Relaxed surfaces of Bi2WO6 (C2/m)

Miller indices refer to the conventional cell with roughly a = 16.2 Å, b = 3.8 Å, c = 8.2 Å, beta = 102.2°. A slab's termination, or an adsorbate's site, needn't be the most stable one. Unless it was free, the lattice is the bulk crystal's, which may come from another functional.

A (20-1) slab (8 Bi, 24 O and 4 W atoms), relaxed in r2SCAN:
36
Lattice="3.8094 0 0 1.9047 10.2793 0 0 0 27.1363" pbc="T T F"
O 1.905 3.827 7.338
O 3.809 9.434 8.057
Bi 3.809 0.049 8.794
W 1.905 3.851 9.042
Bi 3.809 7.249 9.04
O 3.809 3.891 9.36
O 1.905 1.995 9.511
O 1.905 5.684 9.527
O 1.905 8.385 9.678
O 3.809 10.175 11.071
O 3.809 7.236 11.205
O 3.809 1.755 11.503
O 1.905 3.626 11.45
W 1.905 1.624 11.59
Bi 3.809 4.882 12.003
Bi 1.905 8.185 12.084
O 1.905 6.151 13.019
O 1.905 1.602 13.387
O 3.809 8.677 13.749
O 3.809 4.128 14.117
Bi 3.809 2.094 15.053
Bi 1.905 5.398 15.133
W 3.809 8.655 15.546
O 1.905 8.525 15.633
O 3.809 6.653 15.686
O 1.905 3.044 15.931
O 1.905 0.105 16.065
O 3.809 1.895 17.459
O 3.809 4.596 17.61
O 3.809 8.285 17.626
O 1.905 6.389 17.776
Bi 1.905 3.03 18.096
W 3.809 6.428 18.095
Bi 1.905 10.231 18.343
O 1.905 0.845 19.079
O 3.809 6.452 19.798

A (20-1) slab (8 Bi, 24 O and 4 W atoms), relaxed in r2SCAN:
36
Lattice="3.8094 0 0 1.9047 10.2793 0 0 0 25.9049" pbc="T T F"
O 1.917 7.79 6.873
O 1.841 4.713 7.245
O 1.936 1.798 7.424
Bi 4.325 3.198 8.024
W 1.987 6.456 7.977
O 3.803 6.206 8.167
Bi 3.838 10.086 8.166
O 3.833 0.538 9.039
O 1.84 7.153 9.652
O 1.709 3.549 9.885
O 3.794 9.468 10.42
Bi 0.03 0.133 11.281
Bi 3.908 7.283 11.347
W 1.895 3.7 11.696
O 3.69 3.63 11.755
O 1.77 1.769 12.081
O 1.722 5.46 12.079
O 1.872 8.366 12.153
O 3.777 7.172 13.697
O 1.77 3.49 13.77
O 3.627 10.078 13.772
O 3.69 1.629 14.096
W 1.895 1.559 14.155
Bi 2.003 8.255 14.504
Bi 3.839 5.126 14.57
O 1.889 6.071 15.431
O 1.709 1.71 15.965
O 3.744 8.385 16.199
O 3.833 4.722 16.811
Bi 1.933 5.453 17.684
O 1.899 9.333 17.684
Bi 0.516 2.061 17.827
W 3.891 9.083 17.874
O 1.936 3.461 18.427
O 1.841 0.547 18.606
O 3.822 7.749 18.978

A (001) slab (8 Bi, 24 O and 4 W atoms), relaxed in r2SCAN:
36
Lattice="3.8094 0 0 1.9047 8.1037 0 0 0 29.7387" pbc="T T F"
Bi 1.905 5.794 7.668
O 3.809 4.656 7.769
O 3.809 7.514 8.017
O 1.905 2.382 8.371
W 1.905 0.775 9.212
O 3.809 0.788 9.318
O 1.905 5.173 9.7
Bi 3.809 3.618 9.764
O 1.905 2.224 10.829
O 3.809 7.851 10.857
Bi 1.905 6.301 11.768
O 3.809 4.941 11.932
O 3.809 1.127 12.355
W 1.905 1.204 12.497
O 3.809 7.764 13.483
O 1.905 2.589 13.601
O 1.905 5.538 13.927
Bi 3.809 4.318 14.228
Bi 1.905 7.241 15.51
O 3.809 6.021 15.812
O 1.905 0.866 16.138
O 1.905 3.795 16.256
W 1.905 2.252 17.241
O 3.809 2.328 17.384
O 1.905 6.618 17.807
Bi 3.809 5.258 17.97
O 1.905 1.232 18.91
O 1.905 3.709 18.882
O 3.809 6.386 20.039
Bi 1.905 7.941 19.974
O 3.809 2.668 20.421
W 1.905 2.681 20.527
O 1.905 1.073 21.368
O 1.905 4.046 21.722
O 1.905 6.903 21.97
Bi 3.809 5.765 22.071

A (101) slab (16 Bi, 48 O and 8 W atoms), relaxed in r2SCAN with the first 30 atoms held:
72
Lattice="3.8094 0 0 0 19.6642 0 0 0 27.3244" pbc="T T F"
O 0 0.572 11.233
O 1.905 15.526 11.611
W 0 15.66 11.717
Bi 0 9.476 11.78
Bi 0 2.754 11.914
O 1.905 4.647 11.922
O 0 17.39 12.079
Bi 1.905 19.283 12.088
Bi 1.905 12.561 12.222
W 1.905 6.377 12.285
O 0 6.511 12.391
O 1.905 1.801 12.768
O 0 11.41 13.021
O 1.905 8.427 13.076
O 0 14.765 13.309
O 0 19.545 14.016
O 1.905 6.219 14.248
O 0 3.236 14.304
O 1.905 12.845 14.556
O 0 8.135 14.934
W 1.905 8.269 15.039
Bi 1.905 2.085 15.103
Bi 1.905 15.027 15.237
O 0 16.92 15.245
O 1.905 9.999 15.402
Bi 0 11.892 15.41
Bi 0 5.169 15.544
W 0 18.65 15.608
O 1.905 18.784 15.714
O 0 14.074 16.091
O 1.818 2.552 7.286
O 0.103 14.94 7.447
O 1.864 8.229 7.848
O 3.714 18.097 7.823
O 1.884 5.405 8.25
O 3.794 12.166 8.324
Bi 1.415 16.737 8.265
W 1.762 3.58 8.663
Bi 3.292 7.014 8.732
Bi 1.848 10.22 8.674
W 3.707 13.841 8.88
Bi 3.71 0.239 8.976
O 3.748 3.787 8.969
O 1.895 13.968 9.05
O 3.76 9.383 9.497
O 1.828 18.934 9.725
O 0.036 15.907 9.764
O 1.908 2.449 10.117
O 1.993 7.244 10.659
O 0.013 13.628 10.848
O 1.888 10.622 11.022
O 1.888 4.024 16.302
O 0.013 1.018 16.477
O 1.993 7.401 16.666
O 1.908 12.197 17.207
O 1.828 15.376 17.6
O 0.036 18.403 17.561
O 3.76 5.263 17.827
O 1.895 0.678 18.274
Bi 3.71 14.407 18.349
W 3.707 0.805 18.445
O 3.748 10.859 18.356
Bi 3.292 7.632 18.593
Bi 1.848 4.426 18.651
W 1.762 11.066 18.662
O 3.794 2.48 19.001
O 1.884 9.241 19.074
Bi 1.415 17.573 19.06
O 1.864 6.417 19.476
O 3.714 16.213 19.501
O 0.103 19.37 19.878
O 1.818 12.094 20.039

A (40-1) slab (12 Bi, 36 O and 6 W atoms), relaxed in r2SCAN with the first 22 atoms held:
54
Lattice="3.8094 0 0 1.9047 16.7826 0 0 0 27.3333" pbc="T T F"
O 1.905 16.507 11.22
Bi 3.809 2.076 11.269
O 1.905 8.803 12.177
Bi 3.809 12.462 12.171
O 3.809 14.814 12.22
O 1.905 3.21 12.491
W 1.905 5.132 12.925
O 3.809 5.008 13.043
O 1.905 0.688 13.297
Bi 1.905 15.525 13.284
O 1.905 13.091 13.424
O 3.809 10.961 13.909
O 1.905 6.581 14.036
Bi 3.809 8.527 14.049
O 3.809 2.261 14.291
W 1.905 2.137 14.409
O 1.905 4.059 14.843
O 1.905 9.238 15.113
Bi 1.905 11.589 15.162
O 3.809 15.249 15.157
Bi 3.809 5.193 16.065
O 3.809 7.545 16.113
O 1.906 13.073 7.395
Bi 1.857 3.182 8.384
O 1.857 5.305 8.363
O 1.882 10.601 8.737
W 1.934 12.406 8.96
O 3.807 12.513 9.339
O 3.768 3.537 9.435
O 1.909 7.973 9.442
Bi 3.262 6.332 9.493
O 1.889 1.712 10.011
O 1.891 14.034 10.159
Bi 3.995 15.472 10.193
W 1.738 9.511 10.534
O 3.761 9.555 10.45
O 1.907 11.335 11.126
O 1.966 5.758 11.248
O 1.843 1.511 16.085
O 3.807 12.716 16.208
W 3.976 14.541 16.799
O 1.953 14.496 16.883
Bi 1.719 8.579 17.14
O 3.823 10.017 17.174
O 1.921 5.557 17.322
Bi 0.548 0.937 17.84
O 3.851 3.732 17.898
O 3.805 16.078 17.891
O 1.907 11.539 17.995
W 3.78 11.646 18.373
O 3.832 13.451 18.596
Bi 1.953 4.087 18.95
O 1.952 1.964 18.97
O 3.808 10.978 19.938
